Relaxed surfaces of NbCuO3 (P-1)

Miller indices refer to the conventional cell with roughly a = 6.4 Å, b = 6.4 Å, c = 7.2 Å, alpha = 89.3°, beta = 89.3°, gamma = 83.7°. A slab's termination, or an adsorbate's site, needn't be the most stable one. Unless it was free, the lattice is the bulk crystal's, which may come from another functional.

A (01-1) slab (12 Cu, 12 Nb and 36 O atoms), relaxed in r2SCAN:
60
Lattice="6.4037 0 0 -0.6919 9.6148 0 0 0 28.1317" pbc="T T F"
O 4.343 6.144 7.711
O 1.559 1.876 7.996
Cu 3.153 7.495 8.04
O 1.729 8.608 8.482
O 5.534 3.177 8.661
Cu 0.915 7.004 8.911
Nb 1.18 3.47 8.958
O 2.889 4.235 9.006
O 0.328 5.287 9.034
Nb 4.691 5.051 9.114
O 6.172 0.332 9.444
Nb 1.724 0.482 9.384
O 3.476 1.302 9.815
Cu 5.041 8.208 9.918
Nb 5.115 1.973 10.323
O 4.605 6.476 10.434
O 0.957 2.493 10.485
O 4.715 3.726 10.978
O 1.063 9.43 11.247
Cu 3.133 6.728 11.461
O 5.319 1.168 11.991
Cu 3.607 4.083 12.366
O 1.725 7.079 12.569
Nb 1.047 8.949 13.051
O 5.519 8.394 13.232
O 2.259 4.317 13.58
O 2.796 9.543 13.6
Nb 5.268 0.546 13.841
Cu 1.627 2.627 13.804
O 0.94 0.949 13.86
Cu 5.553 3.967 14.328
O -0.163 5.646 14.272
Nb 1.912 6.049 14.291
O 3.692 6.667 14.532
O 4.921 2.278 14.552
O 0.969 7.815 14.899
Nb 5.441 7.26 15.081
O 4.764 9.13 15.563
Cu 3.573 2.512 15.765
O 1.861 5.427 16.141
Cu 3.355 9.481 16.671
O 5.426 6.78 16.885
O 2.466 2.869 17.154
O -0.181 4.101 17.647
O 2.575 0.119 17.698
Nb 2.065 4.622 17.808
Cu 1.447 8.002 18.214
O 3.704 5.293 18.317
Nb 5.456 6.112 18.748
O 1.009 6.263 18.688
Nb 2.489 1.544 19.018
O 0.448 1.307 19.097
O 4.291 2.36 19.125
Nb 6 3.125 19.174
Cu 5.573 9.206 19.221
O 1.646 3.418 19.471
O 4.76 7.602 19.65
O 5.621 4.719 20.136
Cu 3.335 8.715 20.092
O 2.838 0.451 20.421

A (111) slab (12 Cu, 12 Nb and 36 O atoms), relaxed in r2SCAN:
60
Lattice="8.4833 0 0 -4.0763 8.548 0 0 0 27.3028" pbc="T T F"
O 2.997 0.959 7.487
O 5.702 1.399 7.853
Cu 1.649 1.623 8.472
Nb 4.357 0.403 8.564
Cu 7.249 1.823 8.616
O 4.437 6.63 8.724
O 1.586 7.359 8.735
O -1.184 7.377 9.078
O 0.295 2.438 9.375
Nb 2.777 6.369 9.72
Nb -2.433 6.317 9.791
O -1.342 4.773 10.043
O 1.564 4.906 10.075
O 4.305 1.047 10.368
Nb 0.174 3.737 10.721
O 4.322 5.24 10.771
Cu 2.842 1.822 11.128
Cu 5.82 1.807 11.084
O 2.907 7.341 11.314
O -2.607 7.185 11.483
O -1.292 2.723 11.854
O 1.515 2.794 11.911
Cu 1.574 8.001 12.389
Nb 4.365 6.058 12.514
Cu -1.254 7.934 12.474
O 0.056 4.643 12.729
O 2.791 5.205 13.137
O 5.639 4.887 13.214
O 0.178 8.484 13.456
Nb -1.474 3.588 13.618
Nb 1.63 3.81 13.685
O 4.385 7.462 13.847
O 3.001 2.511 14.089
O 5.849 2.193 14.166
O 0.1 2.755 14.573
Nb 4.274 1.34 14.789
Cu -2.667 8.012 14.829
Cu 2.989 7.945 14.914
O -1.359 4.604 15.392
O 1.448 4.675 15.449
O 2.763 0.213 15.82
O 5.732 0.057 15.988
Cu 2.82 5.591 16.219
Cu 5.797 5.576 16.175
O 4.317 2.158 16.531
Nb -0.018 3.661 16.582
O 4.334 6.351 16.935
O 7.075 2.492 17.228
O 1.498 2.625 17.26
Nb 2.589 1.081 17.512
Nb 5.862 1.029 17.583
O -0.139 4.96 17.928
O 1.34 0.021 18.225
O 7.053 0.039 18.567
O 4.203 0.768 18.579
Cu 1.39 5.576 18.687
Nb 4.282 6.995 18.739
Cu -1.493 5.776 18.831
O 2.938 5.999 19.45
O -2.841 6.44 19.816

A (111) slab (20 Cu, 20 Nb and 60 O atoms), relaxed in r2SCAN:
100
Lattice="8.4833 0 0 -4.0763 8.548 0 0 0 35.2544" pbc="T T F"
O 2.99 0.97 7.496
O 5.721 1.357 7.867
Nb 4.355 0.365 8.538
Cu 1.655 1.61 8.524
Cu 7.264 1.786 8.65
O 4.398 6.615 8.708
O 1.56 7.302 8.722
O -1.218 7.354 9.042
O 0.296 2.414 9.432
Nb 2.748 6.322 9.718
Nb -2.478 6.318 9.772
O -1.369 4.762 10.017
O 1.552 4.863 10.077
O 4.326 0.961 10.357
Nb 0.105 3.766 10.746
O 4.307 5.208 10.75
Cu 2.855 1.748 11.078
Cu 5.818 1.747 11.077
O 2.87 7.281 11.333
O -2.68 7.2 11.44
O 7.175 2.667 11.846
O 1.557 2.71 11.902
Cu -1.327 7.951 12.414
Cu 1.531 7.999 12.359
Nb 4.301 6.007 12.511
O 0.059 4.587 12.652
O 5.682 4.907 13.144
O 2.812 5.083 13.136
O 0.104 8.505 13.387
Nb -1.465 3.605 13.58
Nb 1.742 3.552 13.646
O 4.421 7.351 13.915
O 5.797 2.258 14.172
O 3.05 2.432 14.268
O 0.131 2.719 14.484
Nb 4.449 1.108 14.875
Cu -2.626 7.943 14.864
Cu 3.024 7.901 14.94
O -1.315 4.592 15.374
O 1.491 4.641 15.426
O 2.827 0.118 15.822
O 5.754 0.082 15.924
Cu 5.796 5.409 16.243
Cu 2.9 5.436 16.264
Nb 0.116 3.682 16.476
O 4.318 1.994 16.732
O 1.417 2.369 16.998
O 7.162 2.422 17.029
O 4.365 6.014 17.198
Nb 2.599 0.991 17.554
Nb 5.943 1.194 17.7
O 0.101 4.719 18.056
O -2.696 8.311 18.225
O 3.049 8.364 18.257
O 4.224 0.192 18.522
Nb 4.35 7.051 18.778
Cu -1.33 5.324 19.012
Cu 1.566 5.297 18.99
O 2.788 2.103 19.331
O 5.716 2.067 19.432
O 2.975 6.092 19.828
O -2.702 6.141 19.881
Cu 1.442 2.832 20.315
Nb 4.093 1.077 20.379
Cu 7.092 2.79 20.391
O 4.335 8.014 20.771
O 1.416 8.301 20.986
O -1.331 8.475 21.082
O 0.045 3.382 21.34
Nb 2.724 7.181 21.608
Nb -2.552 7.128 21.675
O 4.362 2.228 21.867
O 1.654 5.65 22.119
O -1.216 5.826 22.111
O 4.407 6.147 22.603
Nb 0.165 4.726 22.744
Cu 5.793 2.783 22.841
Cu 2.934 2.734 22.896
O 2.909 8.024 23.353
O -2.709 8.066 23.408
O -1.337 3.533 23.815
O 1.596 3.452 23.921
Cu 2.724 0.438 24.178
Cu 5.687 0.437 24.176
O 0.159 5.525 24.504
Nb 4.361 6.967 24.508
O 4.217 1.225 24.897
O 2.914 5.871 25.177
O -2.649 5.972 25.237
Nb -1.539 4.415 25.483
Nb 1.718 4.411 25.536
O 4.169 8.319 25.822
O 5.684 3.379 26.212
O 2.906 3.431 26.533
O 0.067 4.119 26.546
Cu 1.278 0.399 26.604
Cu 6.887 0.575 26.731
Nb 4.188 1.82 26.716
O 2.821 0.828 27.388
O 5.553 1.215 27.759

A (10-1) slab (12 Cu, 12 Nb and 36 O atoms), relaxed in r2SCAN with the first 20 atoms held:
60
Lattice="6.339 0 0 0.8553 9.5412 0 0 0 28.4116" pbc="T T F"
O 6.219 8.154 12.157
Cu 4.294 5.493 12.299
O 2.353 2.639 12.72
Nb 1.862 0.83 13.322
O 6.068 1.224 13.393
O 3.535 0.116 13.598
O 3.011 5.267 13.567
Nb 6.205 8.874 13.894
Cu 2.464 6.966 13.955
O 1.835 8.667 14.108
O 6.686 3.974 14.303
Nb 2.316 3.767 14.517
Cu 6.057 5.676 14.456
O 4.131 2.984 14.814
O 5.51 7.374 14.845
O 1.598 1.876 15.019
Nb 5.805 2.27 15.089
O 5.313 0.461 15.691
Cu 4.227 7.148 16.113
O 2.302 4.487 16.255
O 5.104 3.353 7.775
Cu 3.875 2.05 8.133
O 2.376 7.826 8.103
O 2.44 1.017 8.697
O 6.298 6.492 8.701
O 3.713 5.401 8.907
Nb 2.024 6.208 8.945
Cu 1.659 2.641 9.009
O 1.12 4.369 9
Nb 5.459 4.508 9.133
O 6.89 9.232 9.616
Nb 2.518 9.15 9.664
Cu 5.632 1.433 10.047
O 4.248 8.266 10.038
Nb 5.892 7.541 10.363
O 5.192 3.166 10.505
O 1.808 7.065 10.548
O 5.476 5.774 10.971
O 1.65 0.283 11.457
Cu 3.731 2.934 11.562
Cu 3.935 0.165 16.85
O 6.016 2.817 16.954
O 3.046 6.867 17.441
O 6.713 5.576 17.864
O 3.33 9.476 17.906
Nb 2.629 5.1 18.048
Cu 2.034 1.667 18.365
O 4.274 4.375 18.374
Nb 6.003 3.491 18.748
O 1.632 3.409 18.796
Nb 3.062 8.133 19.279
Cu 6.008 0.459 19.403
O 1.062 8.272 19.411
Nb 6.497 6.434 19.467
O 4.808 7.24 19.505
O 5.226 2.083 19.715
O 2.224 6.149 19.711
Cu 3.791 1.05 20.278
O 6.145 4.815 20.308
O 3.417 9.288 20.637

A (11-1) slab (12 Cu, 12 Nb and 36 O atoms), relaxed in r2SCAN with the first 20 atoms held:
60
Lattice="8.4833 0 0 -4.1735 8.6226 0 0 0 27.5747" pbc="T T F"
O 2.608 2.35 12.302
O 5.374 2.207 12.397
O -0.155 1.882 12.59
Nb 4.337 8.428 12.64
O 4.089 6.579 13.034
Cu 5.513 5.443 13.166
Cu 2.64 5.501 13.24
O -1.624 4.274 13.532
O 1.256 4.39 13.617
Nb 6.681 2.215 13.693
Nb 1.491 2.453 13.882
O 6.917 0.278 13.958
O 1.313 0.394 14.043
Cu 1.359 7.79 14.335
Cu -1.514 7.848 14.409
O -0.09 6.712 14.541
Nb -0.339 4.863 14.935
O -0.156 2.787 14.985
O 2.798 2.462 15.178
O 5.564 2.319 15.273
O 0.106 5.599 7.055
O -3.216 8.384 8.361
Nb 0.074 5.812 8.74
O -0.089 7.944 8.761
Cu 1.344 2.87 9.537
O -0.067 4.003 9.468
Nb -1.968 8.264 9.519
O 2.709 1.632 9.622
Cu 7.016 2.846 9.583
O -1.695 6.264 9.602
O 1.775 6.498 9.563
O 5.617 1.662 9.656
Nb 1.414 8.433 10.106
Cu 5.568 5.103 10.206
Cu 2.904 5.233 10.19
O 4.191 4.037 10.645
Nb 3.946 2.215 11.028
O 2.888 8.372 11.246
O 4.207 0.096 11.278
O -2.878 8.305 11.263
O 3.965 4.573 16.297
O 1.111 4.919 16.328
O -1.607 4.986 16.311
Nb 4.227 2.453 16.547
O 3.981 0.632 16.93
Cu 1.094 8.058 17.385
Cu -1.569 8.188 17.369
Nb 2.584 4.858 17.469
O 2.556 3.007 17.918
Cu 1.156 1.822 17.992
Cu 6.828 1.799 18.037
O 5.463 3.037 17.953
O 2.224 6.794 18.012
O -2.79 7.027 17.972
O -0.244 0.666 18.107
Nb 5.967 5.028 18.056
O 4.088 5.347 18.814
Nb 3.925 7.479 18.834
O -1.269 4.908 19.214
O 3.893 7.692 20.52

A (011) slab (12 Cu, 12 Nb and 36 O atoms), relaxed in r2SCAN with the first 20 atoms held:
60
Lattice="6.4037 0 0 0.7484 9.4406 0 0 0 28.2078" pbc="T T F"
O 1.631 2.218 12.159
Cu 2.321 5.852 12.334
O 3.086 9.234 12.481
Nb 6.114 2.277 12.749
Cu 4.248 7.846 12.668
O 5.593 6.617 12.797
O 4.35 1.616 13.204
O 6.04 3.926 13.562
Nb 2.585 1.295 13.767
O 1.623 5.801 14.008
O 0.509 1.212 14.2
Nb 5.951 5.719 14.441
O 2.496 3.087 14.646
O 4.186 5.397 15.004
O 2.943 0.397 15.411
Nb 2.422 4.736 15.459
Cu 5.036 8.608 15.54
O 6.198 7.22 15.727
Cu 6.214 1.162 15.873
O 0.501 4.796 16.049
O 1.365 7.356 7.351
O 4.395 6.869 7.996
Cu 3.761 3.834 8.148
O 2.244 4.869 8.098
O 5.137 2.699 8.155
Nb 6.186 7.547 8.277
Cu 1.418 3.322 8.625
Nb 2.664 6.572 8.824
O 6.019 9.272 8.778
O 0.906 1.723 9.307
O 0.541 6.432 9.551
Nb 5.223 1.668 9.668
O 2.484 8.396 9.716
O 3.442 1.253 10.209
O 3.047 5.912 10.605
Nb 1.697 0.567 10.661
Cu 4.274 4.551 10.758
O 5.414 3.134 11.008
Cu 6.277 6.439 11.183
O 6.193 0.673 11.291
O 2.343 6.34 16.917
Cu 2.259 0.575 17.025
O 3.122 3.88 17.199
Cu 4.262 2.463 17.449
Nb 6.839 6.446 17.546
O 5.489 1.101 17.602
O 5.093 5.76 17.999
Nb 3.313 5.345 18.54
O 6.8 8.058 18.492
O 1.591 0.582 18.657
O 1.226 5.291 18.9
Nb 5.872 0.441 19.384
O 3.265 7.182 19.43
Cu 0.714 3.692 19.583
Nb 3.098 8.907 19.931
O 6.292 2.144 20.11
Cu 4.774 3.179 20.06
O 3.399 4.315 20.053
O 4.141 0.144 20.212
O 1.515 9.098 20.857

A (113) slab (24 Cu, 24 Nb and 72 O atoms), relaxed in r2SCAN with the first 44 atoms held:
120
Lattice="8.4833 0 0 -3.9791 15.8932 0 0 0 27.6578" pbc="T T F"
Cu 2.97 4.876 11.715
Cu 5.843 4.956 11.667
Cu 5.98 7.745 11.709
Cu 3.107 7.665 11.757
O 4.583 13.379 12.483
O 2.9 0.495 12.599
Nb 0.475 9.346 12.556
O 1.818 10.663 12.577
O 5.779 0.396 12.703
O -0.948 10.739 12.731
Nb 2.936 12.243 12.675
O 0.241 3.432 12.752
O 4.419 4.943 12.81
O 1.629 13.529 12.83
O -1.119 7.979 12.858
Nb -2.255 12.025 12.887
O 1.76 7.88 12.962
O -1.137 13.606 12.984
Nb 0.206 14.922 13.006
O 4.582 10.889 13.078
Cu 1.553 0.71 13.805
Cu 1.69 3.499 13.847
Cu 7.163 0.63 13.853
Cu 7.3 3.419 13.895
O 0.293 9.133 14.622
Nb 4.668 5.1 14.694
O 6.011 6.417 14.716
O 3.114 12.142 14.738
Nb -1.355 7.997 14.813
O -2.49 12.043 14.842
O 0.129 0.697 14.948
O 3.245 6.493 14.87
O 0.455 15.079 14.89
O 3.074 3.733 14.996
Nb 1.939 7.779 15.025
O 5.822 9.283 14.969
O 5.953 3.634 15.101
O 3.056 9.36 15.123
Nb 4.399 10.676 15.144
O 0.291 6.643 15.217
Cu 1.767 12.358 15.943
Cu -1.106 12.277 15.991
Cu -0.969 15.066 16.033
Cu 1.904 15.147 15.985
O 0.184 5.554 7.808
O 5.889 3.286 8.117
O 2.981 3.359 8.129
Cu -1.568 13.338 8.075
O 5.81 6.116 8.262
O 3.016 6.136 8.446
O 3.107 8.845 8.396
O 0.237 12.855 8.417
Nb 7.027 4.788 8.539
O 5.892 8.861 8.509
O 5.114 13.348 8.508
Cu 0.883 14.615 8.51
Nb 1.811 4.804 8.616
O 3.011 0.71 8.743
Nb 4.403 2.162 8.714
O 5.568 0.49 8.783
Nb 4.493 7.73 8.783
O 0.157 3.353 8.907
Cu 1.692 9.048 9.496
Cu -1.124 9.094 9.516
Cu 1.657 12.403 9.514
Cu -0.803 12.036 9.845
Nb 4.708 13.378 10.261
O 7.172 4.8 10.436
O 4.371 2.169 10.501
O 1.607 4.751 10.506
O 3.343 14.933 10.482
Nb 2.607 0.413 10.569
O 3.119 12.229 10.633
O -2.515 14.921 10.553
Nb 6.12 0.35 10.73
O 4.528 7.473 10.654
O 0.285 9.177 10.661
O 1.49 1.927 10.816
O 7.138 1.953 10.821
Nb 0.099 3.166 10.825
O -2.406 12.062 10.835
O 0.352 15.249 10.914
O 1.752 2.094 16.755
O 4.482 4.759 16.786
Nb 0.289 0.952 16.875
O 7.406 2.263 16.989
Nb 2.719 3.75 16.959
O -1.272 7.827 16.975
O 1.695 7.959 16.961
O 4.558 10.837 17.046
O 0.352 12.553 17.045
Nb 6.232 3.719 17.14
O 1.518 5.067 17.064
O 4.611 1.931 17.206
O -2.325 15.166 17.245
O 3.244 15.317 17.209
O -1.113 5.107 17.315
Nb 0.218 6.628 17.416
Cu 3.308 8.136 17.933
Cu 5.763 7.623 18.123
Cu -2.487 10.934 18.153
Cu 3.169 10.906 18.238
O 0.262 0.768 18.794
O 3.084 3.401 18.832
Nb 0.375 12.283 18.916
Nb 4.401 1.95 18.981
O 5.633 3.626 19.015
O 0.732 6.638 19.143
O -0.986 11.096 19.121
Nb -2.179 15.167 19.141
Nb 3.036 15.266 19.103
Cu 4.941 5.416 19.215
O 1.806 13.957 19.24
O 4.358 7.192 19.273
O 1.789 11.218 19.359
O 3.015 0.717 19.543
O -0.992 13.814 19.454
O 5.926 0.867 19.617
Cu 2.543 6.647 19.551
O 4.65 14.459 19.89

A (101) slab (12 Cu, 12 Nb and 36 O atoms), relaxed in r2SCAN:
60
Lattice="6.339 0 0 -0.5997 9.5985 0 0 0 28.1597" pbc="T T F"
O 0.65 1.841 7.385
O 1.563 4.244 7.838
O 3.733 2.405 7.923
Cu 2.92 5.402 7.914
O 3.937 6.891 8.075
Nb 5.472 1.754 8.379
Cu 2.057 7.483 8.506
O 5.198 0.003 8.793
Nb 2.017 2.752 8.752
O 0.322 7.767 9.152
Nb 4.804 7.766 9.497
O 1.783 0.89 9.736
O -0.122 2.849 9.678
O 2.919 8.294 10.313
O 2.538 3.434 10.481
Cu 3.698 4.849 10.638
Nb 1.266 8.987 10.795
O 4.786 6.313 10.855
O 5.562 8.73 11.28
Cu 5.608 2.803 11.369
Cu 1.922 3.446 12.224
O 1.075 7.246 12.175
O 2.32 0.104 12.524
Nb 5.371 7.246 12.603
Cu 3.58 1.399 12.787
O 4.949 2.57 13.034
O 3.653 7.672 13.164
O 5.537 5.442 13.296
O 1.283 3.674 13.936
Nb 1.843 7.953 13.855
O -0.172 8.139 14.224
Nb 5.607 3.86 14.305
O 1.913 6.37 14.864
O 3.797 4.141 14.996
O 2.501 9.243 15.126
Cu 4.469 0.816 15.373
O 5.73 2.11 15.636
Nb 2.078 4.566 15.557
Cu 5.528 8.367 15.936
O 0.036 4.567 15.984
Cu 1.842 9.01 16.791
O 1.887 3.083 16.88
O 2.663 5.5 17.305
Nb -0.155 2.826 17.364
Cu 3.752 6.964 17.522
O 4.912 8.378 17.679
O 4.531 3.518 17.847
O -0.072 1.325 18.424
O 1.233 8.964 18.481
Nb 2.646 4.047 18.663
O 0.789 4.046 19.008
O 2.851 2.211 19.367
Nb 5.433 9.061 19.408
Cu 5.392 4.33 19.654
Nb 2.577 0.461 19.781
O 3.512 4.922 20.084
Cu 4.529 6.411 20.246
O 3.717 9.408 20.237
O -0.453 7.568 20.322
O 1.061 0.374 20.775

A (001) slab (8 Cu, 8 Nb and 24 O atoms), relaxed in r2SCAN:
40
Lattice="6.339 0 0 -0.7275 6.3622 0 0 0 28.3454" pbc="T T F"
O 3.799 2.436 7.592
Cu 1.955 2.325 7.927
Cu 3.687 4.287 7.917
O 0.329 1.804 8.687
O 4.011 5.969 8.684
Nb 4.782 1.531 8.986
O 2.879 1.352 9.92
O 4.734 3.454 9.923
O 0.272 5.593 10.309
Nb 4.622 5.14 10.609
Nb 1.211 1.258 10.661
O 5.477 0.906 10.795
O 2.868 5.131 11.347
O 1.028 3.022 11.378
Nb 1.123 4.799 12.045
O 1.69 0.508 12.408
O 5.418 4.758 12.389
Cu 2.882 1.316 13.52
Cu 4.767 3.483 13.514
O 1.662 4.379 13.825
O 4.205 2.07 14.52
Cu 1.1 2.966 14.831
Cu 2.985 5.132 14.825
O 4.177 5.941 15.937
O 0.449 1.69 15.957
Nb 4.744 1.65 16.301
O 2.999 1.317 16.999
O 4.839 3.426 16.967
O 0.39 5.542 17.551
Nb 1.245 1.308 17.736
Nb 4.656 5.19 17.685
O 5.595 0.856 18.036
O 1.133 2.994 18.423
O 2.988 5.097 18.425
Nb 1.085 4.917 19.359
O 1.856 0.479 19.661
O 5.538 4.644 19.658
Cu 2.18 2.162 20.429
Cu 3.912 4.123 20.418
O 2.068 4.013 20.753
